Relaxed structures from a DFT study of an O vacancy near the interface of Al2O3 on As-terminated GaAs(001)

They can include metastable forms and reference structures, such as a clean host or a free molecule. Learned potentials proposed many of the starting structures, and made any amorphous part.

A reaction's end (Al56As56Ga48H5O77, charge +1), relaxed in HSE06:
242
Lattice="11.3358 0 0 0 11.3358 0 -0.0883 -0.3394 31.3893" pbc="T T T"
As 9.628 3.453 0.019
As 3.647 3.505 0.244
As 1.124 6.497 0.256
As 7.568 7.318 0.287
As 0.878 0.387 0.38
H 0.06 5.443 0.513
As 10.354 10.016 0.551
As 4.873 10.142 0.746
As 6.574 0.565 0.921
Ga 8.599 5.278 1.373
Ga 11.178 2.518 1.603
Ga 5.402 2.672 1.741
Ga 2.726 5.256 1.677
Ga 0.059 8.054 1.796
Ga 5.922 8.159 1.869
Ga 2.773 11.009 1.885
Ga 8.599 10.924 2.076
As 7.102 3.962 2.988
As 4.261 6.72 3.037
As 1.34 3.834 3.141
As 9.862 6.664 3.108
As 1.462 9.467 3.243
As 4.15 1.156 3.274
As 9.965 1.153 3.283
As 7.165 9.522 3.446
Ga 5.678 5.31 4.488
Ga 11.296 5.279 4.549
Ga 8.437 2.559 4.568
Ga 2.896 8.055 4.61
Ga 0.028 10.958 4.623
Ga 2.736 2.53 4.678
Ga 8.575 8.027 4.71
Ga 5.629 11.025 4.656
As 7.082 1.101 6.024
As 4.257 3.933 5.995
As 9.885 3.906 6.028
As 1.425 6.663 5.997
As 7.058 6.661 6.043
As 4.244 9.542 6.035
As 1.403 1.036 6.077
As 9.966 9.53 6.051
Ga 5.653 2.505 7.429
Ga 11.299 2.461 7.446
Ga 0.05 8.107 7.435
Ga 5.676 8.134 7.442
Ga 8.51 10.973 7.423
Ga 2.844 5.3 7.455
Ga 8.487 5.286 7.476
Ga 2.837 10.956 7.475
As 9.911 1.038 8.883
As 4.27 1.062 8.86
As 1.415 3.864 8.86
As 7.073 3.873 8.889
As 4.256 6.73 8.877
As 9.936 6.718 8.855
As 1.429 9.518 8.882
As 7.102 9.549 8.857
Ga 2.842 2.458 10.286
Ga 8.494 2.457 10.297
Ga -0.002 5.286 10.271
Ga 5.684 5.322 10.288
Ga 2.844 8.127 10.313
Ga 8.523 8.127 10.277
Ga -0.006 10.922 10.28
Ga 5.702 10.989 10.272
As 1.425 1 11.675
As 7.129 1.026 11.741
As 4.273 3.905 11.695
As 9.879 3.918 11.707
As 1.424 6.673 11.714
As 7.13 6.707 11.728
As 9.904 9.527 11.739
As 4.275 9.578 11.685
Ga 11.28 2.413 13.001
Ga 5.736 2.521 13.084
Ga -0.036 8.048 13.109
Ga 5.721 8.184 13.063
Ga 2.87 10.972 13.132
Ga 2.857 5.286 13.15
Ga 8.495 5.297 13.239
Ga 8.53 10.949 13.214
As 1.415 3.726 14.415
As 4.309 1.149 14.476
As 4.361 6.763 14.504
As 1.416 9.46 14.463
As 9.991 1.063 14.56
As 7.064 9.511 14.619
As 7.089 3.84 14.675
As 9.942 6.699 14.698
Ga -0.009 5.004 15.888
Ga 2.865 8.113 15.883
Ga 0.148 10.939 15.911
Ga 5.71 11.111 15.913
Ga 2.863 2.468 15.965
Ga 5.574 5.254 16.024
Ga 8.564 2.401 16.095
Ga 8.564 8.235 16.137
As 2.01 6.01 17.01
As 3.71 10.168 17.115
As 9.579 10.172 17.159
As 1.903 0.603 17.373
As 3.768 4.298 17.43
As 10.237 3.509 17.546
As 7.047 1.014 17.577
As 7.062 6.667 17.552
H 5.962 2.11 17.742
Al 9.083 5.484 18.109
H 1.54 6.272 18.425
Al 9.971 9.853 19.439
Al 4.043 10.439 19.447
O 9.603 6.111 19.674
O 10.877 8.323 19.947
Al 6.986 6.349 20.035
O 5.191 0.338 20.101
H 4.745 8.932 20.06
O 8.325 10.151 20.113
O 2.238 7.534 20.22
O 2.447 10.404 20.187
Al 7.217 0.196 20.252
O 2.628 2.022 20.333
O 5.169 6.274 20.425
Al 1.145 9.104 20.403
O -0.024 10.678 20.432
Al 1.365 0.628 20.46
O 8.125 1.745 20.55
O 5.355 3.284 20.518
O 0.156 2.021 20.613
O 0.278 4.71 20.639
O 7.716 4.764 20.599
Al 3.986 7.579 20.637
Al 4.342 1.837 20.654
O 2.772 4.715 20.786
Al 1.517 5.964 20.803
Al 9.791 4.834 20.946
O 7.793 7.674 20.872
Al 7.098 3.186 20.97
Al 1.442 3.326 20.968
Al 9.623 7.482 20.984
Al 4.498 4.763 21.197
Al 9.877 1.72 21.28
Al 7.833 9.256 21.817
O 9.529 3.339 22.015
O 9.586 8.982 22.127
O 7.174 10.961 22.096
O 9.793 6.12 22.191
O 1.024 9.089 22.167
O 1.654 0.65 22.32
O 4.328 1.67 22.418
O 3.777 7.782 22.365
Al 10.904 10.209 22.39
O 10.056 0.466 22.482
O 1.338 6.417 22.518
O 6.899 2.861 22.717
O 1.413 3.484 22.9
O 4.766 4.861 22.861
Al 3.278 0.365 23.033
Al 2.089 7.97 22.987
O 4.069 10.251 22.97
O 6.659 8.58 23.155
Al 4.917 8.839 23.27
Al 8.497 3.083 23.459
Al 1.292 1.849 23.621
Al 5.449 2.33 23.603
Al 7.546 0.196 23.741
Al 1.292 5.113 23.724
Al 9.528 5.964 23.918
O 11.209 10.415 24.181
O 8.605 1.565 24.26
O 6.025 0.815 24.43
O 8.474 4.547 24.37
O 8.731 7.423 24.441
O 2.687 1.128 24.515
Al 10.029 0.449 24.61
Al 4.585 5.093 24.586
O 2.714 5.628 24.632
O 2.058 8.532 24.644
O 8.673 10.426 24.576
O 11.257 1.854 24.662
O 11.079 5.4 24.663
Al 6.724 7.686 24.813
O 4.91 3.321 24.9
O 4.911 8.255 24.925
O 6.284 5.967 25.058
Al 9.102 8.894 25.355
Al 0.766 9.555 25.377
Al 3.462 8.992 25.805
Al 7.489 4.929 25.856
O 4.221 10.577 25.997
Al 5.61 0.29 26.084
Al 2.836 0.545 26.209
O 7.557 8.535 26.26
O 10.724 8.77 26.267
Al 2.721 6.015 26.411
O 1.88 10.359 26.403
O 10.284 0.525 26.526
Al -0.03 2 26.464
O 4.149 5.029 26.47
Al 10.809 5.137 26.503
O 8.989 5.645 26.614
Al 4.727 3.378 26.699
O 4.472 1.509 26.831
O 1.712 1.892 26.821
O 6.546 3.823 26.935
O 7.004 0.015 26.983
O 10.593 3.49 26.993
O 1.12 5.614 26.981
O 3.153 7.678 26.96
Al 7.702 8.419 27.989
Al 11.117 8.694 28.096
Al 10.323 0.311 28.299
O 3.753 3.152 28.404
Al 8.826 5.672 28.4
O 7.412 6.752 28.476
Al 1.754 2.378 28.565
O 9.404 8.61 28.599
Al 6.949 0.131 28.697
O 11.214 1.776 28.686
Al 6.798 3.581 28.72
O 10.541 5.523 28.678
O 1.036 7.631 28.68
O 0.191 10.343 28.667
Al 4.451 1.405 28.755
Al 2.955 7.716 28.755
O 8.455 4.046 28.878
Al 1.039 5.749 28.912
O 5.141 -0.234 29.012
O 6.234 1.937 28.988
O 2.909 5.902 29.047
O 8.809 0.007 29.149
O 2.666 0.89 29.052
Al 10.554 3.55 29.06
O 1.07 3.9 29.144
O 7.112 9.532 29.243
O 4.833 7.796 29.29
O 5.653 4.872 29.377
O 2.941 9.433 29.374
Al 3.902 4.494 29.614
Al 1.752 10.75 29.551
Al 6.104 6.579 29.732
Al 4.75 9.548 29.746
Al 8.805 9.707 29.971
H 6.865 0.397 30.854

A reaction's end (Al56As56Ga48H5O77, charge +1), relaxed in HSE06:
242
Lattice="11.3358 0 0 0 11.3358 0 -0.0883 -0.3394 31.3893" pbc="T T T"
As 9.624 3.451 0.014
As 3.64 3.502 0.245
As 1.114 6.492 0.244
As 7.562 7.318 0.283
As 0.867 0.384 0.375
H 0.051 5.436 0.497
As 10.34 10.017 0.538
As 4.866 10.141 0.741
As 6.567 0.565 0.91
Ga 8.589 5.275 1.372
Ga 11.168 2.519 1.607
Ga 5.394 2.666 1.743
Ga 2.716 5.255 1.676
Ga 0.046 8.05 1.787
Ga 5.912 8.156 1.866
Ga 2.761 11.005 1.883
Ga 8.586 10.924 2.071
As 7.091 3.96 2.988
As 4.248 6.72 3.036
As 1.33 3.835 3.142
As 9.851 6.662 3.105
As 1.447 9.463 3.237
As 9.952 1.149 3.281
As 4.138 1.152 3.273
As 7.154 9.52 3.442
Ga 5.664 5.308 4.491
Ga 8.424 2.556 4.572
Ga 11.284 5.279 4.554
Ga 2.881 8.054 4.612
Ga 0.014 10.955 4.626
Ga 2.725 2.527 4.68
Ga 8.562 8.025 4.711
Ga 5.617 11.021 4.658
As 7.066 1.1 6.026
As 4.243 3.932 5.997
As 9.871 3.906 6.031
As 1.41 6.664 6
As 7.043 6.661 6.045
As 4.228 9.541 6.037
As 1.387 1.035 6.079
As 9.951 9.53 6.054
Ga 5.637 2.503 7.436
Ga 0.034 8.107 7.443
Ga 5.659 8.132 7.449
Ga 8.493 10.972 7.431
Ga 11.282 2.459 7.453
Ga 2.828 5.299 7.461
Ga 8.471 5.285 7.482
Ga 2.82 10.955 7.483
As 9.891 1.038 8.89
As 4.252 1.063 8.867
As 1.397 3.865 8.866
As 7.055 3.873 8.896
As 4.237 6.73 8.885
As 9.918 6.718 8.861
As 1.411 9.518 8.89
As 7.083 9.549 8.863
Ga 2.823 2.461 10.297
Ga 8.473 2.457 10.309
Ga -0.02 5.286 10.281
Ga 5.663 5.321 10.299
Ga 2.824 8.127 10.326
Ga 8.504 8.127 10.286
Ga -0.027 10.922 10.292
Ga 5.68 10.988 10.282
As 1.404 1.004 11.682
As 4.25 3.909 11.711
As 9.858 3.919 11.716
As 1.403 6.673 11.727
As 7.109 6.707 11.736
As 4.252 9.58 11.699
As 7.103 1.027 11.752
As 9.881 9.526 11.751
Ga 11.262 2.417 13.013
Ga 5.706 2.517 13.102
Ga 11.28 8.051 13.125
Ga 5.698 8.181 13.075
Ga 2.841 10.975 13.148
Ga 2.837 5.292 13.174
Ga 8.502 10.948 13.226
Ga 8.473 5.298 13.251
As 1.392 3.727 14.434
As 4.273 1.153 14.497
As 4.335 6.777 14.526
As 1.393 9.46 14.478
As 9.969 1.062 14.564
As 7.034 9.513 14.632
As 7.064 3.842 14.685
As 9.918 6.701 14.713
Ga -0.021 5.016 15.911
Ga 2.873 8.167 15.921
Ga 0.124 10.942 15.923
Ga 5.641 11.081 15.931
Ga 2.826 2.466 16
Ga 5.551 5.26 16.038
Ga 8.552 2.406 16.096
Ga 8.531 8.235 16.151
As 1.991 6.041 17.019
As 3.683 10.184 17.198
As 9.549 10.177 17.168
As 1.859 0.592 17.403
As 3.739 4.316 17.443
As 7.027 1.004 17.554
As 10.222 3.497 17.558
As 7.051 6.66 17.568
H 5.941 2.095 17.753
Al 9.069 5.471 18.128
H 1.518 6.29 18.435
Al 9.982 9.854 19.442
Al 4.161 10.137 19.584
O 9.659 6.105 19.663
O 10.884 8.331 19.941
Al 7.201 0.199 20.13
O 5.235 0.273 20.091
Al 6.97 6.354 20.051
O 8.335 10.17 20.148
O 2.461 10.38 20.173
O 2.662 2.005 20.281
O 2.244 7.508 20.259
Al 1.415 0.593 20.376
Al 1.176 9.073 20.393
O -0.02 10.675 20.44
O 8.158 1.71 20.519
Al 4.381 1.799 20.546
O 5.4 3.258 20.45
O 5.192 6.27 20.548
O 0.206 1.989 20.619
O 0.334 4.685 20.624
O 7.741 4.765 20.555
Al 4.079 7.741 20.563
O 2.815 4.672 20.82
Al 1.578 5.937 20.8
Al 7.149 3.172 20.897
Al 1.488 3.295 20.946
Al 9.855 4.826 20.92
O 7.826 7.667 20.857
Al 9.646 7.471 20.969
Al 9.911 1.697 21.247
Al 4.537 4.718 21.183
Al 7.839 9.253 21.793
O 9.576 3.327 21.973
O 9.589 8.977 22.129
O 7.075 10.933 22.131
O 9.826 6.107 22.179
O 1.023 9.068 22.164
O 1.746 0.592 22.284
O 4.37 1.698 22.337
O 3.748 7.841 22.379
Al 10.914 10.197 22.36
O 10.07 0.463 22.481
O 1.349 6.362 22.529
H 5.402 10.799 22.495
O 6.963 2.879 22.648
O 4.523 10.413 22.798
O 1.449 3.441 22.894
O 4.816 4.514 22.89
Al 3.372 0.416 22.994
Al 2.058 7.92 22.968
O 6.686 8.511 23.143
Al 4.959 8.743 23.252
Al 8.536 3.094 23.412
Al 5.4 2.612 23.463
Al 1.31 1.793 23.57
Al 7.538 0.27 23.741
Al 1.311 5.06 23.725
Al 9.557 5.958 23.904
O 8.64 1.595 24.248
O 11.222 10.408 24.163
O 8.489 4.548 24.342
O 6.013 0.939 24.359
O 8.758 7.415 24.44
O 2.719 1.089 24.477
Al 10.04 0.447 24.565
O -0.044 1.829 24.629
Al 4.587 5.048 24.624
O 2.758 5.603 24.614
O 2.104 8.581 24.599
O 8.664 10.449 24.553
O 11.101 5.377 24.661
Al 6.771 7.662 24.808
O 4.924 8.253 24.918
O 4.896 3.299 24.968
O 6.283 5.94 25.019
Al 9.12 8.916 25.324
Al 0.789 9.57 25.365
Al 7.5 4.9 25.835
Al 3.474 9.006 25.811
O 4.243 10.602 25.839
Al 5.611 0.362 25.991
Al 2.859 0.55 26.186
O 7.579 8.531 26.243
O 10.746 8.778 26.246
Al -0.017 1.991 26.424
Al 2.738 6.014 26.411
O 1.931 10.342 26.402
O 10.306 0.516 26.498
O 4.166 5.04 26.498
Al 10.819 5.125 26.506
O 8.986 5.625 26.596
Al 4.727 3.375 26.742
O 4.45 1.488 26.838
O 1.721 1.878 26.802
O 6.976 0.038 26.923
O 6.557 3.823 26.941
O 3.159 7.683 26.948
O 10.604 3.471 26.97
O 1.138 5.604 26.963
Al 7.718 8.403 27.972
Al 11.126 8.689 28.08
Al 10.332 0.307 28.27
O 3.762 3.145 28.408
Al 8.827 5.657 28.38
O 7.417 6.741 28.464
Al 6.942 0.118 28.64
Al 1.743 2.361 28.556
O 10.549 5.516 28.631
O 9.416 8.603 28.582
O 0.199 10.338 28.647
O 11.22 1.766 28.68
Al 6.811 3.568 28.723
O 1.043 7.621 28.662
Al 4.448 1.385 28.753
Al 2.959 7.709 28.751
O 8.471 4.031 28.869
Al 1.046 5.739 28.904
O 5.14 -0.254 28.988
O 6.233 1.923 28.97
O 2.915 5.895 29.04
O 8.807 0.006 29.099
O 2.663 0.883 29.053
Al 10.553 3.534 29.053
O 1.069 3.891 29.128
O 7.122 9.531 29.205
O 4.835 7.79 29.279
O 5.662 4.861 29.377
O 2.938 9.426 29.368
Al 3.908 4.488 29.622
Al 1.748 10.743 29.554
Al 6.108 6.573 29.725
Al 4.747 9.54 29.745
Al 8.809 9.716 29.942
H 6.855 0.391 30.841
